Relaxed structures: amorphous SiO2/HfO2 with an oxide layer of 75% Ge and 25% Sn

Each slab has the added oxide between SiO2 below and HfO2 above. Learned potentials melted, quenched and relaxed it. DFT then relaxed only its middle, for up to 12 steps.

A slab (Ge6Hf24O112Si24Sn2), relaxed in r2SCAN:
168
Lattice="10.5 0 0 0 10.5 0 0 0 29" pbc="T T F"
O 1.002 2.716 5.212
O 2.278 7.878 5.233
O 2.104 0.169 5.274
O 9.487 4.816 5.329
O 1.642 5.239 5.34
O 3.65 2.209 5.477
O 10.461 9.365 5.536
Si 2.14 1.703 5.826
Si 0.465 4.179 5.754
Si 1.547 9.244 5.815
O 4.192 6.049 5.919
Si 2.596 6.413 5.938
O 9.032 7.354 5.92
O 7.857 9.764 5.882
O 6.905 5.936 5.977
O 5.622 3.816 6.076
O 6.033 1.217 6.248
Si 8.516 5.862 6.19
Si 9.152 8.893 6.348
Si 4.952 2.414 6.424
Si 5.515 5.344 6.591
Si 6.982 0.121 6.951
O 0.287 3.91 7.344
O 1.738 9.137 7.419
O 2.01 1.713 7.463
O 2.138 6.531 7.493
O 8.753 5.523 7.754
O 6.092 9.52 7.781
O 8.085 0.843 7.934
O 4.447 2.524 7.975
O 9.304 9.105 7.983
O 5.449 5.414 8.227
O 3.814 0.083 8.342
Si 2.284 7.912 8.316
Si 9.769 4.477 8.444
Si 3.244 1.565 8.505
O 3.886 8.082 8.564
Si 4.805 9.402 8.752
Si 8.865 10.321 8.945
O 8.939 3.448 9.386
O 0.076 5.437 9.482
O 1.409 7.785 9.646
O 10.105 0.536 9.678
Si 5.856 5.423 9.768
O 2.969 1.937 10.039
O 7.012 6.538 9.953
O 7.909 9.701 10.082
O 6.472 3.978 10.243
O 5.315 9.464 10.304
Si 0.718 6.55 10.436
O 4.495 5.788 10.56
Si 7.997 3.651 10.712
Si 6.7 9.468 11.138
Si 0.182 0.654 11.185
O 1.872 5.803 11.265
O 1.662 10.45 11.331
O 10.093 7.249 11.399
Si 2.351 1.484 11.464
Sn 8.204 6.73 11.509
O 0.815 2.138 11.553
O 8.091 2.304 11.597
O 8.491 4.804 11.734
Si 3.407 5.772 11.737
O 7.066 8.213 12.084
O 6.745 0.211 12.206
O 9.506 0.185 12.213
Si 8.121 1.007 12.517
O 3.575 4.415 12.584
O 3.37 1.629 12.68
O 3.617 7.082 12.676
O 5.969 5.244 13.633
O 8.625 6.633 13.709
O 3.79 9.441 13.756
Si 3.072 8.024 13.853
O 1.435 8.099 13.927
O 8.18 1.248 14.137
Sn 4.284 4.395 14.37
Hf 3.797 0.776 14.454
Ge 7.456 5.473 14.469
Hf 10.192 7.575 14.614
O 1.951 0.775 15.029
O 8.181 4.004 14.952
O 2.422 4.251 15.081
O 3.442 7.203 15.244
O 4.745 2.668 15.284
O 7.425 9.247 15.289
O 10.084 9.789 15.312
Ge 8.463 0.142 15.439
O 0.423 6.009 15.601
O 7.006 6.331 15.944
Si 1.181 4.576 15.963
O 0.13 3.387 16.106
Ge 1.085 10.382 16.197
O 4.516 10.447 16.178
O 4.611 5.15 16.35
Ge 7.433 7.93 16.448
O 9.252 7.562 16.455
Hf 8.742 3.22 16.645
Ge 4.264 6.837 16.696
O 8.229 1.172 16.82
O 5.58 7.995 17.013
O 1.95 9.107 17.031
O 0.477 0.961 17.392
Hf 4.936 3.281 17.366
O 1.494 5.095 17.549
O 6.884 3.857 17.56
O 9.07 4.945 17.748
Ge 4.264 0.528 17.764
O 3.319 1.979 17.787
Hf 10.338 6.448 17.882
O 5.786 1.421 18.126
O 7.544 8.541 18.141
O 3.656 7.14 18.355
O 0.052 8.393 18.585
O 9.104 2.603 18.835
O 4.216 4.343 18.871
O 3.993 9.691 18.922
Hf 5.613 8.353 19.04
Hf 2.083 8.603 19.001
Hf 7.506 1.396 19.246
Hf 0.29 1.452 19.222
Hf 7.626 4.94 19.237
Hf 2.435 4.794 19.354
O 9.036 6.576 19.508
O 9.186 0.133 19.573
Hf 8.889 8.651 19.635
O 1.432 6.619 19.704
O 6.351 6.581 19.739
O 1.274 3.204 19.802
O 6.761 3.19 19.934
O 6.588 9.992 19.857
O 1.346 10.264 19.851
O 7.832 1.419 21.45
O 2.585 1.423 21.462
O 2.588 4.921 21.468
O 7.835 4.926 21.452
O 2.585 8.416 21.461
O 7.833 8.418 21.456
O 5.305 1.412 21.65
O 0.06 8.42 21.649
O 0.061 1.422 21.651
O 0.062 4.918 21.655
O 5.311 4.915 21.659
O 5.309 8.412 21.656
Hf 1.179 3.17 21.95
Hf 6.421 3.164 21.933
Hf 1.179 6.669 21.947
Hf 6.427 6.665 21.944
Hf 1.176 10.169 21.941
Hf 6.423 10.165 21.939
Hf 3.841 1.411 23.046
Hf 9.088 1.419 23.035
Hf 9.088 4.918 23.038
Hf 3.841 8.411 23.047
Hf 9.091 8.419 23.038
Hf 3.844 4.912 23.052
O 2.549 3.164 23.425
O 7.796 3.171 23.401
O 2.549 6.671 23.423
O 7.798 6.67 23.417
O 2.549 10.168 23.413
O 7.797 10.175 23.407
O 4.993 3.159 23.469
O 10.236 3.168 23.471
O 4.992 6.661 23.474
O 10.238 6.671 23.465
O 4.992 10.161 23.471
O 10.238 10.169 23.464

A slab (Ge6Hf24O112Si24Sn2), relaxed in r2SCAN:
168
Lattice="10.5 0 0 0 10.5 0 0 0 29" pbc="T T F"
O 3.56 4.599 5.142
O 1.228 3.155 5.345
O 6.222 5.467 5.396
O 5.62 2.829 5.469
O 1.014 5.761 5.495
O 0.452 0.403 5.74
Si 5.069 4.354 5.789
Si 2.032 4.522 5.794
O 8.871 6.285 5.81
O 6.392 0.08 5.853
O 6.923 8.059 5.918
O 0.21 8.219 6
Si 7.275 6.494 6.151
Si 0.953 1.858 6.306
Si 10.4 6.647 6.296
Si 6.131 1.59 6.42
Si 7.186 9.444 6.732
Si 10.399 9.663 6.673
O 8.786 9.761 6.843
O 2.431 1.623 6.916
O 7.603 1.926 6.98
O 10.278 2.245 7.36
O 4.848 4.446 7.396
O 2.263 4.556 7.406
O 5.017 1.381 7.574
O 8.531 4.134 7.735
O 7.056 6.276 7.743
Si 8.781 2.547 7.867
O 0.083 6.417 7.907
Si 3.51 1.493 8.108
O 0.661 9.747 8.118
O 6.623 9.384 8.267
Si 3.548 4.322 8.365
Si 7.683 5.137 8.674
O 3.064 0.186 8.917
O 3.448 2.837 9.012
Si 0.135 5.686 9.35
O 8.722 2.196 9.387
Si 1.565 10.205 9.374
O 3.687 5.337 9.627
O 8.933 5.883 9.678
O 0.564 4.191 9.799
O 6.764 4.44 9.775
Si 6.846 9.328 9.86
O 7.271 7.793 10.037
O 0.702 0.832 10.122
O 8.075 10.314 10.163
O 1.015 6.571 10.335
O 1.743 8.969 10.367
Si 8.1 1.355 10.605
O 6.598 1.948 10.765
Si 8.433 7.099 10.861
O 9.675 8.099 11.033
O 5.727 9.659 10.989
Si 6.41 3.527 11.137
Si 0.805 7.942 11.174
Si 3.809 5.046 11.255
O 4.867 3.84 11.45
Si 0.914 3.997 11.465
Si 0.249 1.159 11.657
O 9.184 1.568 11.755
O 2.353 4.657 11.79
O 1.11 2.481 11.973
O 7.765 6.346 12.045
O 4.332 6.309 12.144
O 10.187 4.68 12.196
O 7.387 3.685 12.377
Si 5.838 9.747 12.631
O 0.433 10.387 12.573
O 1.227 7.883 12.706
O 7.223 10.459 13.117
O 4.544 0.023 13.177
Sn 8.545 4.974 13.255
O 5.996 8.261 13.262
Ge 5.164 6.787 13.606
Ge 0.823 9.205 13.854
O 6.274 5.573 14.235
O 9.399 6.396 14.216
O 2.244 10.07 14.39
Si 3.61 0.385 14.467
O 8.879 1.537 14.635
O 3.338 1.967 14.586
O 9.53 9.261 14.556
Ge 8.187 10.447 14.597
O 4.11 7.346 14.931
O 8.235 4.108 15.241
O 0.969 8.048 15.231
O 0.401 3.127 15.594
O 3.055 4.857 15.806
Hf 9.546 7.396 15.818
O 4.395 10.421 15.848
Ge 9.26 2.715 15.866
Ge 6.948 5.282 15.9
Hf 2.345 2.916 15.983
Hf 2.245 6.689 15.993
O 7.369 10.024 16.068
O 7.689 6.762 16.326
O 0.434 5.879 16.404
Sn 4.751 8.579 16.56
O 5.925 4.358 16.872
O 2.04 1.213 17.119
O 2.886 8.204 17.18
O 8.882 2.117 17.464
O 3.645 3.026 17.554
O 5.334 6.94 17.577
O 6.037 1.686 17.841
Hf 4.227 4.985 17.799
O 9.794 7.25 17.928
Hf 7.53 0.309 18.029
O 9.548 10.023 18.005
Hf 4.065 0.972 18.084
O 2.332 6.057 18.098
O 5.508 9.598 18.128
Ge 0.471 5.858 18.287
Hf 0.892 0.266 18.511
O 0.07 4.238 18.612
O 2.856 10.019 18.917
O 7.727 4.081 19.436
Hf 6.107 7.873 19.421
Hf 2.444 8.041 19.399
O 7.56 9.352 19.435
Hf 6.092 2.969 19.5
Hf 9.309 2.975 19.465
O 4.838 4.502 19.506
Hf 9.356 8.392 19.514
O 7.785 1.493 19.829
O 0.442 1.589 19.811
O 0.72 9.185 19.75
O 4.441 1.562 19.886
O 0.727 6.729 19.88
O 7.763 6.915 19.891
O 4.215 7.258 19.922
O 2.475 2.783 21.561
O 5.978 2.786 21.558
O 9.469 2.789 21.562
O 2.491 8.032 21.554
O 5.985 8.035 21.554
O 9.477 8.037 21.561
O 5.984 0.26 21.749
O 2.48 0.257 21.75
O 9.482 0.259 21.752
O 2.483 5.505 21.754
O 5.984 5.507 21.756
O 9.483 5.511 21.764
Hf 0.731 1.373 22.043
Hf 4.232 1.374 22.039
Hf 7.732 1.378 22.041
Hf 0.736 6.62 22.044
Hf 4.235 6.623 22.04
Hf 7.732 6.626 22.046
Hf 2.481 4.037 23.146
Hf 5.98 4.037 23.146
Hf 2.486 9.285 23.139
Hf 5.984 9.288 23.138
Hf 9.483 9.289 23.144
Hf 9.479 4.038 23.151
O 0.725 2.741 23.517
O 4.23 2.743 23.513
O 7.724 2.744 23.519
O 0.74 7.991 23.511
O 4.239 7.994 23.512
O 7.729 7.996 23.518
O 0.735 5.183 23.576
O 4.229 5.186 23.572
O 7.73 5.188 23.576
O 0.733 10.432 23.569
O 4.233 10.436 23.564
O 7.735 10.438 23.566

A slab (Ge6Hf24O112Si24Sn2), relaxed in r2SCAN:
168
Lattice="10.5 0 0 0 10.5 0 0 0 29" pbc="T T F"
O 8.038 7.598 5.152
O 1.297 8.131 5.237
O 9.515 9.741 5.174
O 1.598 0.231 5.401
O 1.614 5.299 5.354
O 8.597 4.931 5.537
O 6.602 9.758 5.63
O 2.584 2.646 5.651
Si 0.568 9.525 5.734
Si 8.099 9.102 5.781
O 4.185 0.449 6.112
O 0.085 3.268 6.149
Si 8.619 6.443 6.115
Si 1.216 6.733 6.078
Si 2.69 1.112 6.234
Si 1.607 3.85 6.159
O 10.165 6.702 6.517
Si 9.147 3.828 6.613
O 7.977 2.748 6.779
Si 5.559 10.349 6.77
O 2.138 6.81 7.413
O 8.351 9.051 7.393
O 0.426 9.484 7.361
O 6.371 1.012 7.517
O 7.773 6.522 7.488
O 2.039 4.202 7.677
O 2.243 1.185 7.803
O 9.152 0.88 7.979
Si 7.746 1.691 7.974
O 5.19 9.317 8.002
O 9.245 4.48 8.121
Si 9.56 9.828 8.149
Si 2.451 5.575 8.425
O 6.657 4.666 8.748
Si 8.066 5.465 8.669
O 4.051 5.562 8.671
O 4.224 0.714 9.215
Si 2.624 0.873 9.351
Si 5.217 4.73 9.435
O 7.503 2.175 9.531
Si 5.152 9.943 9.504
O 4.527 3.303 9.578
O 9.741 9.331 9.669
O 1.588 5.736 9.77
O 1.708 10.148 9.864
O 6.59 10.358 10.121
O 8.2 6.046 10.197
O 2.651 1.921 10.61
O 4.3 9.239 10.678
Si 0.52 9.407 10.675
Si 6.902 1.314 10.793
O 5.699 5.172 10.936
O 6.169 7.614 10.926
Si 4.101 2.614 10.971
Si 1.896 6.589 11.107
O 3.479 6.897 11.079
O 0.993 7.925 11.137
Si 6.932 6.213 11.229
O 5.487 1.854 11.441
Si 4.67 7.909 11.493
O 8.016 1.187 11.966
O 0.05 10.244 11.97
O 3.688 3.684 12.115
O 1.704 5.583 12.374
Ge 9.551 0.922 12.749
O 10.419 2.439 12.838
O 7.208 6.086 12.805
Si 2.836 4.635 13.085
O 4.698 7.941 13.097
O 3.865 5.616 13.878
O 1.723 8.491 14.125
O 2.081 3.722 14.183
O 6.179 3.667 14.19
Hf 5.949 5.59 14.238
Ge 0.421 3.263 14.287
O 9.356 0.366 14.393
O 6.148 0.771 14.572
O 9.907 4.642 14.602
Hf 3.502 7.705 14.69
O 9.699 7.966 15.234
O 6.872 8.743 15.172
O 4.265 9.414 15.237
Ge 6.477 2.333 15.272
Si 0.777 8.389 15.421
Si 5.759 9.945 15.452
O 0.42 2.288 15.794
O 7.307 5.766 15.79
O 4.967 6.716 15.841
O 8.164 2.564 15.869
Ge 9.919 0.771 16.049
Ge 8.354 8.648 16.095
Sn 8.802 4.476 16.204
O 1.578 7.178 16.203
O 0.762 9.898 16.227
O 5.515 2.644 16.678
O 8.646 10.214 16.792
O 5.863 10.403 16.981
Sn 6.176 6.604 17.454
O 10.282 4.723 17.596
O 7.936 7.706 17.592
O 10.172 1.28 17.889
O 7.758 4.514 17.985
O 2.205 1.304 18.093
O 2.278 4.743 18.129
O 10.397 8.24 18.133
O 5.238 5.014 18.194
Hf 1.188 6.584 18.221
Hf 1.026 3.043 18.267
O 2.438 8.364 18.263
Hf 6.248 3.161 18.416
O 5.502 8.268 18.421
Hf 1.012 9.944 18.43
Ge 6.225 10.032 18.631
O 7.083 1.231 18.66
Hf 8.864 1.269 19.599
O 4.658 2.946 19.6
Hf 3.696 4.909 19.64
Hf 8.923 8.08 19.57
O 4.754 10.298 19.6
Hf 3.401 1.338 19.687
O 10.035 3.019 19.663
Hf 8.887 4.799 19.665
O 10.161 6.365 19.679
Hf 3.818 8.244 19.701
O 9.981 10.053 19.813
O 7.456 9.656 19.906
O 2.242 6.533 20.021
O 7.642 6.491 20.047
O 2.136 3.008 20.071
O 7.527 3.144 20.148
O 4.691 6.537 20.109
O 2.226 10.099 20.124
O 3.377 1.268 21.74
O 8.627 1.268 21.744
O 3.374 4.768 21.742
O 8.626 4.768 21.746
O 3.377 8.268 21.739
O 8.628 8.267 21.744
O 0.848 1.268 21.933
O 6.099 1.268 21.937
O 0.847 4.769 21.937
O 6.097 4.766 21.936
O 0.848 8.268 21.936
O 6.101 8.267 21.936
Hf 1.963 3.019 22.223
Hf 7.214 3.018 22.229
Hf 1.962 6.519 22.223
Hf 7.213 6.516 22.227
Hf 1.964 10.018 22.221
Hf 7.215 10.017 22.226
Hf 4.627 1.266 23.326
Hf 9.88 1.266 23.327
Hf 4.626 4.765 23.327
Hf 9.877 4.767 23.33
Hf 4.627 8.266 23.323
Hf 9.878 8.267 23.329
O 3.331 3.019 23.698
O 8.583 3.02 23.704
O 3.33 6.522 23.697
O 5.772 6.515 23.749
O 8.581 6.519 23.703
O 0.525 10.018 23.749
O 3.332 10.021 23.696
O 5.774 10.016 23.749
O 8.582 10.02 23.701
O 0.525 3.016 23.75
O 5.773 3.017 23.753
O 0.524 6.518 23.751

A slab (Ge6Hf24O112Si24Sn2), relaxed in r2SCAN:
168
Lattice="10.5 0 0 0 10.5 0 0 0 29" pbc="T T F"
O 3.55 8.438 5.292
O 6.117 7.909 5.353
O 8.722 7.001 5.524
O 0.806 8.001 5.486
O 2.307 5.9 5.733
Si 2.321 7.546 5.914
O 5.354 0.035 5.951
O 6.654 5.325 5.994
Si 4.986 8.916 5.978
Si 7.18 6.887 6.084
O 6.625 2.439 6.355
Si 10.06 7.42 6.39
O 7.717 10.283 6.82
Si 6.469 0.862 6.876
O 0.992 3.598 6.927
Si 6.401 3.985 6.937
Si 1.484 5.181 6.981
O 0.138 6.085 7.151
O 9.618 8.591 7.442
O 4.889 4.062 7.506
O 2.421 7.739 7.529
O 7.299 7.582 7.57
O 4.834 8.659 7.585
Si 8.091 9.01 7.807
O 7.447 4.266 8.136
O 2.571 5.163 8.207
Si 1.266 2.675 8.262
O 0.709 1.144 8.374
Si 3.432 8.661 8.379
O 2.777 10.134 8.371
O 6.251 1.048 8.501
O 2.889 2.609 8.453
Si 3.678 4.028 8.573
O 8.046 9.745 9.266
Si 1.456 10.47 9.261
O 8.446 2.082 9.393
Si 7.458 0.749 9.538
O 0.638 3.485 9.543
Si 7.876 3.643 9.589
O 0.708 9.04 9.572
O 3.756 8.392 9.909
O 4.27 4.276 10.068
O 8.729 4.906 10.124
O 1.75 0.487 10.776
O 6.804 3.379 10.799
O 6.761 0.726 10.984
Si 1.137 3.958 11.013
O 2.092 5.256 10.985
O 10.108 6.941 11.028
Si 0.48 8.323 11.028
Si 3.659 5.081 11.34
Si 9.37 5.555 11.453
O 4.239 6.567 11.472
Si 3.537 8.014 11.454
O 2.09 2.834 11.647
O 1.932 8.074 11.729
Si 6.64 2.117 11.823
O 10.093 9.432 11.819
O 10.4 4.4 11.944
Si 1.861 1.318 12.156
O 5.223 2.332 12.531
O 4.378 8.886 12.514
O 8.309 5.788 12.65
O 7.883 1.884 12.841
O 3.947 4.571 12.865
O 3.067 0.748 13.056
O 7.147 8.554 13.102
O 0.573 1.375 13.152
Sn 8.937 9.291 13.32
O 5.905 6.211 13.637
Ge 4.49 1.389 13.803
Ge 5.586 9 13.766
Si 7.333 5.482 13.898
Si 4.447 5.613 14.008
O 5.747 0.212 14.086
O 7.025 3.935 14.217
O 3.323 6.772 14.28
Ge 8.072 2.544 14.441
O 1.81 3.329 14.433
O 9.808 7.904 14.434
Si 0.556 2.306 14.516
O 9.034 0.248 14.599
O 9.672 3.175 14.569
O 7.903 6.008 15.329
O 4.25 2.059 15.381
O 5.134 8.494 15.39
O 4.588 4.876 15.455
Ge 8.79 7.423 15.743
O 0.671 1.516 15.903
O 7.491 1.704 15.917
Sn 3.084 3.61 15.896
Ge 2.762 6.98 15.935
O 7.697 8.817 16.046
Ge 8.26 0.068 16.178
O 1.741 8.339 16.188
O 1.944 5.426 16.307
O 4.059 6.973 17.24
O 9.618 7.094 17.251
Hf 5.596 8.75 17.294
O 9.61 10.418 17.38
O 4.583 0.081 17.533
O 1.918 3.286 17.598
O 4.452 3.456 17.589
O 7.047 10.496 17.638
O 9.87 3.48 17.69
O 6.961 3.581 17.766
O 6.722 6.987 17.76
O 1.73 0.007 17.88
Hf 0.509 1.689 17.876
Hf 5.758 1.756 17.915
Hf 5.73 5.197 17.939
Hf 0.68 8.764 17.892
Hf 0.604 5.108 17.971
O 1.436 6.947 18.327
O 4.382 8.662 19.102
Hf 8.44 3.504 19.164
Hf 8.279 7.058 19.183
Hf 3.263 10.463 19.181
O 9.517 1.633 19.337
Hf 3.177 3.4 19.279
O 4.3 5.295 19.342
O 9.491 5.374 19.269
Hf 3.187 7.058 19.26
O 9.597 8.697 19.297
Hf 8.388 10.393 19.269
O 4.391 1.727 19.442
O 7.01 1.708 19.592
O 1.731 4.918 19.649
O 6.99 5.255 19.645
O 1.817 1.797 19.667
O 1.905 8.829 19.699
O 7.093 8.762 19.698
O 2.959 3.483 21.332
O 8.208 3.481 21.331
O 2.96 6.972 21.331
O 8.208 6.977 21.33
O 2.962 10.473 21.326
O 8.214 10.475 21.33
O 0.429 3.476 21.521
O 5.679 3.477 21.525
O 0.43 6.975 21.522
O 5.681 6.975 21.527
O 0.434 10.476 21.529
O 5.685 10.474 21.519
Hf 1.546 1.727 21.811
Hf 6.797 1.727 21.807
Hf 1.549 5.226 21.813
Hf 6.798 5.226 21.813
Hf 1.549 8.724 21.809
Hf 6.801 8.725 21.812
Hf 4.211 3.476 22.918
Hf 9.46 3.476 22.916
Hf 4.211 6.974 22.919
Hf 9.462 6.975 22.916
Hf 4.214 10.473 22.911
Hf 9.461 10.475 22.918
O 0.105 1.727 23.34
O 2.914 1.728 23.282
O 5.356 1.723 23.332
O 8.162 1.729 23.284
O 0.109 5.223 23.339
O 2.916 5.233 23.291
O 5.36 5.222 23.343
O 8.166 5.233 23.289
O 0.111 8.723 23.339
O 2.918 8.726 23.281
O 5.361 8.727 23.339
O 8.168 8.728 23.288

A slab (Ge6Hf24O112Si24Sn2), relaxed in r2SCAN:
168
Lattice="10.5 0 0 0 10.5 0 0 0 29" pbc="T T F"
O 10.174 3.996 5.105
O 0.719 6.55 5.173
O 10.313 9.225 5.265
O 7.575 3.194 5.407
O 9.475 1.37 5.496
O 2.319 4.42 5.483
O 6.128 1.006 5.583
Si 0.816 5 5.737
Si 9.132 2.937 5.813
O 4.923 3.544 5.757
Si 0.765 8.012 5.876
O 2.261 8.677 5.936
O 4.152 6.164 6.025
Si 10.264 0.127 6.15
Si 6.217 2.586 6.084
O 5.412 8.695 6.159
O 3.888 0.28 6.336
Si 3.755 4.588 6.256
O 1.303 0.606 6.366
Si 5.433 10.312 6.477
Si 2.505 10.096 6.739
Si 4.936 7.294 6.902
O 0.504 5.069 7.335
O 6.242 6.45 7.349
O 9.269 3.171 7.417
O 0.287 7.834 7.421
O 9.679 10.195 7.613
O 6.409 2.52 7.709
O 3.454 4.271 7.82
O 8.171 8.088 7.77
O 6.099 10.469 7.96
Si 9.75 4.507 8.202
O 4.032 7.667 8.206
Si 9.619 8.668 8.17
O 8.523 5.543 8.329
Si 7.463 6.754 8.342
O 2.544 9.824 8.331
Si 6.594 1.3 8.77
Si 3.774 3.307 9.209
Si 3.331 8.675 9.222
O 4.826 2.024 9.362
O 10.32 4.167 9.64
O 10.008 8.421 9.749
O 7.75 1.255 9.824
O 2.219 2.897 9.803
O 6.835 7.264 9.756
O 2.163 7.895 9.979
O 4.376 4.557 10.067
O 4.598 8.94 10.235
Si 0.748 3.16 10.502
O 10.178 1.914 10.787
Si 5.798 7.958 10.813
Si 0.768 8.08 10.757
Si 8.64 1.558 11.202
Si 4.523 5.209 11.517
O 0.654 6.658 11.564
O 5.19 6.673 11.569
O 0.956 9.38 11.705
O 6.603 8.903 11.846
O 7.872 2.822 11.916
O 0.93 3.973 11.9
O 8.478 0.2 12.078
O 3.059 5.446 12.12
O 5.454 4.131 12.326
Si 1.47 5.451 12.312
Si 6.931 3.784 12.829
Si 7.229 9.957 12.886
O 7.71 5.15 13.232
Si 0.767 9.823 13.246
O 6.289 0.756 13.272
O 0.31 0.882 13.371
O 10.125 8.745 13.749
O 1.298 5.649 13.908
O 2.056 9.656 14.185
O 7.499 9.267 14.328
O 6.796 3.155 14.396
Ge 6.885 1.423 14.789
Sn 10.413 1.762 15.064
O 9.703 3.717 15.062
O 1.615 3.076 15.208
Ge 0.715 4.74 15.235
Sn 8.059 4.982 15.151
O 9.628 6.213 15.174
O 8.538 1.165 15.275
Ge 9.961 7.942 15.257
O 6.121 0.5 16.069
Hf 2.361 9.775 16.124
O 3.322 1.062 16.217
Ge 7.323 9.416 16.177
O 0.869 8.15 16.288
O 3.603 8.275 16.292
O 4.142 4.022 16.427
O 6.327 7.987 16.439
O 8.879 8.578 16.441
O 0.626 0.641 16.504
Ge 2.968 2.75 16.476
O 6.905 5.099 16.637
O 1.154 5.171 16.813
Ge 4.892 7.984 17.382
O 7.427 10.092 17.879
O 7.029 2.641 17.998
O 1.942 2.747 17.987
Hf 5.669 4.271 17.965
O 9.63 6.24 18.249
O 4.726 6.394 18.2
O 4.562 2.503 18.306
O 9.895 2.849 18.287
Hf 0.279 7.988 18.286
O 1.92 9.553 18.297
O 4.777 9.564 18.323
Hf 5.932 0.932 18.388
O 9.925 9.813 18.537
Hf 0.503 1.028 18.588
Hf 0.51 4.619 18.623
O 1.668 6.769 18.996
O 7.18 4.67 19.477
Hf 8.33 2.811 19.652
O 7.255 7.976 19.664
Hf 8.316 9.687 19.736
Hf 3.19 2.72 19.758
Hf 3.36 6.148 19.782
Hf 8.303 6.321 19.796
Hf 3.31 9.825 19.765
O 2.024 4.426 19.911
O 1.992 1.034 19.95
O 7.191 0.985 19.955
O 4.532 4.436 20.076
O 4.528 0.914 20.189
O 9.703 1.151 20.211
O 9.662 4.511 20.248
O 9.78 7.972 20.232
O 4.025 7.993 20.294
O 3.281 2.754 21.872
O 8.532 2.756 21.877
O 3.273 6.24 21.875
O 8.523 6.24 21.877
O 3.28 9.744 21.874
O 8.532 9.744 21.875
O 0.555 2.746 22.067
O 5.806 2.749 22.07
O 0.549 6.242 22.072
O 5.799 6.248 22.076
O 0.556 9.74 22.064
O 5.802 9.745 22.071
Hf 4.691 0.998 22.359
Hf 9.942 0.993 22.357
Hf 4.685 4.497 22.362
Hf 9.932 4.493 22.363
Hf 4.685 7.995 22.363
Hf 9.937 7.991 22.36
Hf 2.023 2.745 23.455
Hf 7.274 2.748 23.459
Hf 2.018 6.24 23.459
Hf 7.269 6.246 23.463
Hf 2.022 9.741 23.455
Hf 7.272 9.745 23.457
O 3.313 0.997 23.823
O 8.565 0.998 23.824
O 3.309 4.494 23.833
O 8.559 4.497 23.838
O 3.31 7.993 23.83
O 8.562 7.993 23.828
O 0.875 0.991 23.882
O 6.125 0.997 23.885
O 0.868 4.492 23.889
O 6.118 4.497 23.891
O 0.871 7.994 23.887
O 6.121 8 23.892
